Relaxed structures from a DFT study of C on O's site next to F on O's site in HfO2 (P21/c); on the O site with 3 Hf at a mean 2.08 Å and the O site with 3 Hf at a mean 2.08 Å

They can include metastable forms, forms that only their symmetry keeps from distorting, and reference structures, such as a clean host or a free molecule. Many lattices were held, and may come from another functional. Learned potentials proposed many of the starting structures, and made any amorphous part.

A supercell with the defect (1 C, 1 F, 48 Hf and 94 O atoms, charge +2, net moment 1 μB), relaxed in HSE06:
144
Lattice="-4.2489 10.3633 -5.2169 4.2489 10.3633 5.2169 11.0918 -5.1816 -5.2374" pbc="T T T"
Hf 7.608 5.275 -8.966
O 6.172 6.502 -7.912
O 6.636 3.857 -7.7
O 6.647 9.076 -7.743
O 8.719 6.382 -7.415
O 8.476 11.233 -7.088
O 8.49 0.904 -7.043
O 3.362 6.065 -7.038
Hf 5.053 4.971 -6.728
Hf 5.055 10.152 -6.749
Hf 7.288 2.381 -6.303
Hf 2.185 7.562 -6.311
Hf 7.274 7.634 -6.325
O 9.003 8.715 -6.056
O 9.053 -1.727 -6.026
O 3.885 3.477 -5.994
O 8.959 3.597 -6.026
O -1.206 8.643 -6.019
O 3.905 8.651 -6.014
O 10.944 -3.938 -5.351
O 10.826 1.275 -5.35
O 10.864 6.432 -5.384
O 5.74 1.256 -5.338
O 0.628 6.447 -5.338
O 5.743 6.453 -5.335
O 0.631 11.644 -5.316
O 5.736 11.608 -5.347
O 10.846 11.609 -5.337
O 6.197 3.931 -5.104
O 1.104 9.119 -5.111
O 6.234 9.083 -5.131
O 8.12 6.796 -4.598
O 8.051 12.043 -4.462
O 8.056 1.728 -4.449
O 2.942 6.882 -4.418
O 2.947 12.083 -4.436
Hf 9.737 2.861 -4.165
Hf 9.77 7.981 -4.179
Hf 9.777 -2.376 -4.139
Hf 4.643 2.798 -4.128
Hf -0.47 7.981 -4.149
Hf 4.655 7.961 -4.136
Hf -0.29 13.102 -4.098
Hf 9.717 13.145 -4.149
Hf 4.665 13.175 -4.138
Hf 6.873 0.219 -3.711
Hf 11.881 0.299 -3.732
Hf 1.765 5.397 -3.696
Hf 6.869 5.401 -3.71
Hf 11.985 5.402 -3.719
Hf 1.831 10.555 -3.704
Hf 6.871 10.565 -3.697
Hf 11.988 10.578 -3.696
Hf 6.876 15.767 -3.708
C -2.202 12.202 -3.473
O 8.595 -0.876 -3.426
O 8.562 4.302 -3.394
O 8.571 9.436 -3.411
O -1.663 9.483 -3.413
O 3.506 9.471 -3.406
O 3.471 14.661 -3.405
O 8.589 14.662 -3.408
O 3.44 4.255 -3.345
O 10.398 1.369 -2.753
O 10.429 6.526 -2.758
O 5.307 1.331 -2.719
O 0.202 6.508 -2.726
O 5.294 6.488 -2.717
O 0.309 11.656 -2.72
O 5.316 11.687 -2.731
O 10.419 11.705 -2.734
O 5.31 16.882 -2.735
O 5.789 -1.329 -2.506
O 0.664 3.836 -2.496
O 5.781 3.848 -2.503
O 10.891 3.864 -2.527
O 0.674 9.016 -2.502
O 5.802 9.011 -2.509
O 10.907 9.037 -2.51
O 0.606 14.207 -2.506
O 5.789 14.208 -2.503
O 7.649 6.115 -1.87
O 7.621 0.885 -1.835
O 2.492 6.015 -1.785
O 12.74 6.062 -1.841
O 2.547 11.226 -1.802
O 7.633 11.251 -1.841
O 2.504 16.413 -1.817
O 2.476 0.884 -1.715
Hf -0.817 10.122 -1.564
Hf 4.218 -0.208 -1.524
Hf 4.212 4.94 -1.504
Hf -0.912 4.982 -1.533
Hf 9.339 4.984 -1.541
Hf 4.246 10.142 -1.518
Hf 9.332 10.137 -1.539
Hf 4.231 15.331 -1.534
Hf -0.872 15.391 -1.461
Hf 1.276 2.429 -1.134
Hf 6.471 2.396 -1.106
Hf 11.539 2.378 -1.108
Hf 1.348 7.545 -1.086
Hf 6.445 7.558 -1.088
Hf 11.567 7.562 -1.102
Hf 1.358 12.724 -1.081
Hf 6.442 12.731 -1.085
Hf 1.341 17.918 -1.091
O 8.168 3.484 -0.805
O 13.244 3.461 -0.822
O 3.055 8.63 -0.809
O 8.145 8.672 -0.779
O 3.041 13.836 -0.803
O 3.007 3.393 -0.652
O 4.869 6.449 -0.11
O 10.006 6.448 -0.129
O 4.88 11.622 -0.113
O 0.267 3.939 0.125
O 10.477 3.923 0.1
O 5.403 3.969 0.082
O 0.237 9.107 0.088
O 5.357 9.115 0.119
O 10.477 9.106 0.1
O 0.236 14.288 0.116
O 5.349 14.294 0.113
O 0.191 19.417 0.082
O 2.048 6.908 0.799
O 7.2 6.895 0.784
O 12.335 6.88 0.775
O 2.07 12.084 0.792
O 7.184 12.063 0.806
O 2.064 17.259 0.79
Hf 3.789 7.984 1.075
Hf 8.907 8.004 1.079
Hf 3.783 13.171 1.066
Hf 6.033 5.421 1.517
Hf 6.004 10.575 1.537
F 2.693 4.505 1.707
O 2.608 9.489 1.801
O 7.716 9.496 1.836
O 2.611 14.676 1.817
O 4.439 6.512 2.504
O 4.441 11.706 2.489
O 4.916 9.027 2.715
Hf 3.338 10.129 3.666
